Relaxed surfaces of BaSrTa2O6 (Fm-3m)

Miller indices refer to the conventional cell with roughly a = 8.1 Å. A slab's termination, or an adsorbate's site, needn't be the most stable one. Unless it was free, the lattice is the bulk crystal's, which may come from another functional.

A (100) slab with O4 beyond the crystal's formula (Ba6O40Sr6Ta12), relaxed in r2SCAN:
64
Lattice="8.1248 0 0 0 8.1248 0 0 0 27.9872" pbc="T T F"
Ba 0 0 7.819
O 2.113 1.638 8.05
O 6.012 1.638 8.05
O 2.113 6.487 8.05
O 6.012 6.487 8.05
Sr 4.062 0 8.111
Ta 2.037 2.053 9.833
Ta 6.088 2.053 9.833
Ta 2.037 6.072 9.833
Ta 6.088 6.072 9.833
O 0 1.986 9.995
O 2.06 4.062 10.003
O 6.065 4.062 10.003
O 0 6.139 9.995
O 4.062 2.004 10.062
O 4.062 6.12 10.062
O 1.998 0 10.209
O 6.127 0 10.209
Sr 4.062 4.062 11.817
Sr 0 0 11.874
Ba 0 4.062 11.909
Ba 4.062 0 11.986
O 2.034 2.075 12.015
O 6.091 2.075 12.015
O 2.034 6.05 12.015
O 6.091 6.05 12.015
O 2.031 0 13.994
O 6.094 0 13.994
O 0 2.037 13.982
Ta 2.031 2.044 13.994
O 4.062 2.037 14.005
Ta 6.094 2.044 13.994
O 2.031 4.062 13.994
O 6.094 4.062 13.994
O 0 6.088 13.982
Ta 2.031 6.08 13.994
O 4.062 6.088 14.005
Ta 6.094 6.08 13.994
Ba 0 0 16.001
O 2.029 2.075 15.972
O 6.096 2.075 15.972
O 2.029 6.05 15.972
O 6.096 6.05 15.972
Sr 4.062 0 16.113
Ba 4.062 4.062 16.078
Sr 0 4.062 16.17
O 2.064 0 17.778
O 6.06 0 17.778
O 0 2.004 17.926
O 0 6.12 17.926
O 4.062 1.986 17.993
O 2.003 4.062 17.984
O 6.122 4.062 17.984
O 4.062 6.139 17.993
Ta 2.026 2.053 18.154
Ta 6.099 2.053 18.154
Ta 2.026 6.072 18.154
Ta 6.099 6.072 18.154
Sr 0 0 19.876
O 1.95 1.638 19.938
O 6.175 1.638 19.938
O 1.95 6.487 19.938
O 6.175 6.487 19.938
Ba 4.062 0 20.168

A (100) slab with Ba2Ta2O8 beyond the crystal's formula (Ba4O20Sr2Ta6), relaxed in r2SCAN:
32
Lattice="5.7451 0 0 0 5.7451 0 0 0 27.9872" pbc="T T F"
Ba 0 0 7.858
O 2.873 0 8.001
O 0 2.873 8.001
Ta 2.873 0 9.817
Ta 0 2.873 9.817
O 1.387 1.387 10.048
O 4.358 1.387 10.048
O 1.387 4.358 10.048
O 4.358 4.358 10.048
Sr 0 0 11.894
Ba 2.873 2.873 11.891
O 2.873 0 12.022
O 0 2.873 12.022
Ta 2.873 0 13.994
O 1.436 1.436 13.994
O 4.309 1.436 13.994
Ta 0 2.873 13.994
O 1.436 4.309 13.994
O 4.309 4.309 13.994
O 2.873 0 15.965
O 0 2.873 15.965
Ba 0 0 16.096
Sr 2.873 2.873 16.094
O 1.485 1.485 17.939
O 4.26 1.485 17.939
O 1.485 4.26 17.939
O 4.26 4.26 17.939
Ta 2.873 0 18.17
Ta 0 2.873 18.17
O 2.873 0 19.987
O 0 2.873 19.987
Ba 2.873 2.873 20.13

A (100) slab with Ba2O4 beyond the crystal's formula (Ba8O40Sr6Ta12), relaxed in r2SCAN:
66
Lattice="8.1248 0 0 0 8.1248 0 0 0 27.9872" pbc="T T F"
Ba 0 0 7.884
Ba 4.062 4.062 7.883
O 1.8 2.255 8.008
O 6.325 2.255 8.008
O 1.8 5.869 8.008
O 6.325 5.869 8.008
Sr 0 4.062 8.175
O 1.971 0 9.913
O 6.154 0 9.913
Ta 2.042 2.02 9.889
Ta 6.083 2.02 9.889
O 4.062 2.093 9.902
O 4.062 6.032 9.902
Ta 2.042 6.105 9.889
Ta 6.083 6.105 9.889
O 0 2.002 10.083
O 2.058 4.062 10.072
O 6.067 4.062 10.072
O 0 6.123 10.083
Sr 0 0 11.935
Ba 4.062 0 11.912
Sr 4.062 4.062 11.917
O 2.079 2.003 11.957
O 6.045 2.003 11.957
Ba 0 4.062 11.991
O 2.079 6.122 11.957
O 6.045 6.122 11.957
O 2.031 0 13.994
O 6.094 0 13.994
O 0 2.02 13.963
Ta 2.031 2.023 13.994
O 4.062 2.02 14.024
Ta 6.094 2.023 13.994
O 2.031 4.062 13.994
O 6.094 4.062 13.994
O 0 6.105 13.963
Ta 2.031 6.102 13.994
O 4.062 6.105 14.024
Ta 6.094 6.102 13.994
O 1.983 2.003 16.031
O 6.142 2.003 16.031
Ba 4.062 4.062 15.997
O 1.983 6.122 16.031
O 6.142 6.122 16.031
Ba 0 0 16.075
Sr 4.062 0 16.052
Sr 0 4.062 16.07
O 4.062 2.002 17.904
O 2.004 4.062 17.916
O 6.121 4.062 17.916
O 4.062 6.123 17.904
O 2.091 0 18.074
O 6.033 0 18.074
Ta 2.021 2.02 18.098
Ta 6.104 2.02 18.098
O 0 2.093 18.085
O 0 6.032 18.085
Ta 2.021 6.105 18.098
Ta 6.104 6.105 18.098
Sr 4.062 4.062 19.812
O 2.263 2.255 19.98
O 5.862 2.255 19.98
O 2.263 5.869 19.98
O 5.862 5.869 19.98
Ba 4.062 0 20.104
Ba 0 4.062 20.104
